Relaxed surfaces of CaPd9Hg2 (I4/mmm)

Miller indices refer to the conventional cell with roughly a = 4.0 Å, c = 24.6 Å. A slab's termination, or an adsorbate's site, needn't be the most stable one. Unless it was free, the lattice is the bulk crystal's, which may come from another functional.

A (116) slab (5 Ca, 10 Hg and 45 Pd atoms), relaxed in r2SCAN:
60
Lattice="5.7644 0 0 0 14.6977 0 0 0 24.4112" pbc="T T F"
Ca 2.882 6.209 7.187
Hg 2.882 1.258 7.435
Hg 2.882 11.127 7.465
Pd 0 1.271 7.608
Pd 1.418 3.672 7.562
Pd 4.346 3.672 7.562
Pd 0 6.218 7.625
Pd 1.409 8.707 7.631
Pd 4.355 8.707 7.631
Pd 0 11.157 7.649
Pd 1.429 13.544 7.613
Pd 4.336 13.544 7.613
Pd 2.882 4.548 9.789
Pd 1.481 6.992 9.843
Pd 4.284 6.992 9.843
Pd 1.455 1.997 9.861
Pd 4.309 1.997 9.861
Ca 0 4.498 9.879
Hg 0 9.431 9.927
Pd 2.882 9.446 9.869
Pd 1.458 11.858 9.912
Pd 4.307 11.858 9.912
Hg 0 14.28 9.912
Pd 2.882 14.284 9.881
Pd 1.455 0.332 12.209
Pd 4.309 0.332 12.209
Pd 0 2.828 12.206
Ca 2.882 2.828 12.206
Pd 1.455 5.325 12.202
Pd 4.309 5.325 12.202
Pd 0 7.742 12.18
Hg 2.882 7.747 12.176
Pd 1.452 10.177 12.206
Pd 4.312 10.177 12.206
Pd 0 12.613 12.231
Hg 2.882 12.607 12.235
Ca 0 1.159 14.532
Hg 0 6.074 14.499
Pd 2.882 6.07 14.53
Pd 1.458 8.497 14.499
Pd 4.307 8.497 14.499
Hg 0 10.923 14.484
Pd 2.882 10.908 14.542
Pd 2.882 1.108 14.622
Pd 1.455 3.66 14.55
Pd 4.309 3.66 14.55
Pd 1.481 13.363 14.569
Pd 4.284 13.363 14.569
Pd 1.418 1.985 16.849
Pd 4.346 1.985 16.849
Pd 0 4.386 16.804
Pd 1.429 6.811 16.798
Pd 4.336 6.811 16.798
Pd 0 9.198 16.762
Pd 1.409 11.647 16.78
Pd 4.355 11.647 16.78
Pd 0 14.137 16.786
Hg 2.882 9.228 16.947
Hg 2.882 4.399 16.977
Ca 2.882 14.145 17.224

A (118) slab (5 Ca, 10 Hg and 45 Pd atoms), relaxed in r2SCAN with the first 22 atoms held:
60
Lattice="5.7644 0 0 2.8822 16.5581 0 0 0 25.0396" pbc="T T F"
Pd 2.882 10.538 10.938
Ca 5.764 10.538 10.938
Pd 4.323 13.005 11.323
Pd 7.206 13.005 11.323
Hg 5.764 15.409 11.648
Pd 2.882 15.412 11.651
Pd 1.441 1.255 11.972
Pd 4.323 1.255 11.972
Hg 2.882 3.66 12.297
Pd 5.764 3.657 12.294
Pd 1.441 6.064 12.621
Pd 4.323 6.064 12.621
Ca 2.882 8.531 13.007
Pd 5.764 8.531 13.007
Pd 4.323 10.998 13.392
Pd 7.206 10.998 13.392
Hg 2.882 13.402 13.716
Pd 5.764 13.405 13.719
Pd 4.323 15.807 14.041
Pd 7.206 15.807 14.041
Pd 2.882 1.65 14.363
Hg 5.764 1.653 14.366
Hg 2.882 2.928 7.548
Pd 5.765 3 7.667
Pd 1.436 5.333 7.882
Pd 4.328 5.333 7.882
Hg 2.883 7.71 8.056
Pd 5.765 7.699 8.222
Pd 4.343 10.055 8.555
Pd 7.187 10.055 8.555
Ca 2.882 12.575 8.566
Pd 5.764 12.541 8.976
Pd 4.351 14.958 9.313
Pd 7.178 14.958 9.313
Hg 5.765 0.782 9.403
Pd 2.882 0.842 9.546
Pd 1.44 3.202 9.947
Pd 4.325 3.202 9.947
Pd 2.882 5.639 10.232
Hg 5.765 5.637 10.239
Pd 1.451 8.039 10.564
Pd 4.314 8.039 10.564
Pd 1.476 4.059 14.705
Pd 4.288 4.059 14.705
Ca 5.764 6.55 15.012
Pd 2.882 6.474 15.056
Pd 4.284 9.056 15.532
Pd 7.244 9.056 15.532
Pd 2.882 11.438 15.737
Hg 5.764 11.417 15.891
Pd 4.316 13.826 16.079
Pd 7.213 13.826 16.079
Pd 2.882 16.189 16.384
Hg 5.764 16.204 16.55
Pd 1.417 2.059 16.701
Pd 4.348 2.059 16.701
Pd 5.765 4.497 17.004
Pd 1.444 6.975 17.334
Pd 4.32 6.975 17.334
Ca 2.882 4.475 17.432

A (001) slab (1 Ca, 2 Hg and 9 Pd atoms), relaxed in r2SCAN with the first 4 atoms held:
12
Lattice="4.0761 0 0 0 4.0761 0 0 0 24.9536" pbc="T T F"
Hg 0 0 11.414
Pd 2.038 2.038 11.41
Pd 2.038 0 13.366
Pd 0 2.038 13.366
Hg 2.038 2.038 7.447
Pd 0 0 7.603
Pd 2.038 0 9.459
Pd 0 2.038 9.459
Pd 0 0 15.388
Ca 2.038 2.038 15.447
Pd 2.038 0 17.423
Pd 0 2.038 17.423
